Relaxed structures: Im-3m Na(110) on Fd-3m MgAl2O4(110)

4 cells of Na(110) on 1 of MgAl2O4(110), with [1-10] along [1-10]; the film is strained by −3.6% and −3.6% in the plane and +2.9% along its normal. The learned potential PET-MAD placed the film on the substrate, for up to three pairs of terminations. DFT then relaxed up to 6 Å on each side of the interface, with the rest of the substrate held and the rest of the film rigid, and the same atoms of each slab alone.

The interface (Al28Mg14Na16O56), relaxed in r2SCAN+rVV10:
114
Lattice="5.7005 0 0 0 8.0617 0 0 0 44.8" pbc="T T F"
O 3.697 4.549 7.011
O 2.929 1.198 7.216
Al 3.006 3.001 7.344
Mg 2.95 5.984 8.21
O 1.476 2.97 8.274
Mg 5.477 4.125 8.262
O 1.402 7.169 8.419
Al 1.571 0.89 8.49
O 4.378 7.204 8.527
Al 4.166 0.88 8.632
O 4.21 2.736 8.675
O 0.067 0.906 9.55
Al 0.059 6.991 9.703
O 2.78 1.151 9.833
O 0.004 5.119 9.931
Al 2.868 3.035 9.977
O 2.862 4.902 9.958
Mg 0.008 1.99 11.214
Al 1.419 5.048 11.238
O 1.259 6.923 11.243
O 1.563 3.14 11.272
O 4.139 3.13 11.324
Al 4.286 5.063 11.252
O 4.456 6.942 11.263
Mg 2.849 7.974 11.318
O 2.85 4.93 12.526
O 0 5.147 12.526
Al 2.85 3.023 12.679
Al 0 7.054 12.679
O 0 0.899 12.832
O 2.85 1.116 12.832
Al 1.425 1.008 14.104
Al 4.275 1.008 14.104
O 1.578 2.915 14.104
O 4.122 2.915 14.104
Mg 0 4.031 14.104
Mg 2.85 6.046 14.104
O 1.272 7.162 14.104
O 4.429 7.162 14.104
O 0 0.899 15.376
O 2.85 1.116 15.376
Al 2.85 3.023 15.529
Al 0 7.054 15.529
O 2.85 4.93 15.683
O 0 5.147 15.683
Mg 2.85 0 16.954
Mg 0 2.015 16.954
O 1.578 3.131 16.954
O 4.122 3.131 16.954
Al 1.425 5.039 16.954
Al 4.275 5.039 16.954
O 1.272 6.946 16.954
O 4.429 6.946 16.954
O 2.85 4.93 18.226
O 0 5.147 18.226
Al 2.85 3.023 18.38
Al 0 7.054 18.38
O 0 0.899 18.533
O 2.85 1.116 18.533
Al 1.425 1.008 19.805
Al 4.275 1.008 19.805
O 1.578 2.915 19.805
O 4.122 2.915 19.805
Mg 0 4.031 19.805
Mg 2.85 6.046 19.805
O 1.272 7.162 19.805
O 4.429 7.162 19.805
O 0 0.899 21.077
O 2.85 1.116 21.077
Al 2.85 3.023 21.23
Al 0 7.054 21.23
O 2.85 4.93 21.383
O 0 5.147 21.383
O 1.564 3.138 22.626
O 4.125 3.131 22.618
Mg 2.849 7.974 22.578
Mg 0 2.001 22.689
Al 1.418 5.039 22.67
Al 4.282 5.046 22.664
O 1.255 6.924 22.673
O 4.455 6.938 22.665
O 2.856 4.921 23.935
Al 2.837 3.03 23.995
O 5.697 5.115 23.987
O 2.806 1.109 24.076
Al 0.031 6.998 24.19
O 0.041 0.899 24.334
Al 4.155 0.918 25.31
O 4.164 2.75 25.329
Al 1.554 0.923 25.396
O 1.559 2.93 25.452
O 1.349 7.172 25.529
O 4.39 7.223 25.454
Mg 5.553 4.033 25.639
Mg 2.927 5.987 25.615
O 2.883 1.147 26.698
Al 2.918 3.069 26.731
O 3.79 4.682 26.889
Na 5.524 6.714 27.41
Na 2.731 0.737 28.901
Na 0.088 3.038 28.987
Na 2.942 5.047 29.024
Na 5.578 0.702 31.637
Na 2.758 2.847 31.926
Na 5.612 4.985 31.885
Na 2.738 6.909 32.086
Na 2.659 0.854 34.977
Na 5.509 2.869 34.977
Na 2.659 4.884 34.977
Na 5.509 6.9 34.977
Na 5.517 0.854 37.937
Na 2.666 2.87 37.937
Na 5.517 4.885 37.937
Na 2.666 6.901 37.937

The strained slab of Im-3m Na(110) alone (Na16), relaxed in r2SCAN+rVV10:
16
Lattice="5.7005 0 0 0 8.0617 0 0 0 22.4" pbc="T T F"
Na 2.623 0.86 6.638
Na 5.474 2.876 6.638
Na 2.623 4.891 6.638
Na 5.474 6.906 6.638
Na 5.468 0.859 9.687
Na 2.618 2.875 9.687
Na 5.468 4.89 9.687
Na 2.618 6.905 9.687
Na 2.619 0.856 12.698
Na 5.47 2.872 12.698
Na 2.619 4.887 12.698
Na 5.47 6.902 12.698
Na 5.477 0.857 15.658
Na 2.627 2.872 15.658
Na 5.477 4.888 15.658
Na 2.627 6.903 15.658
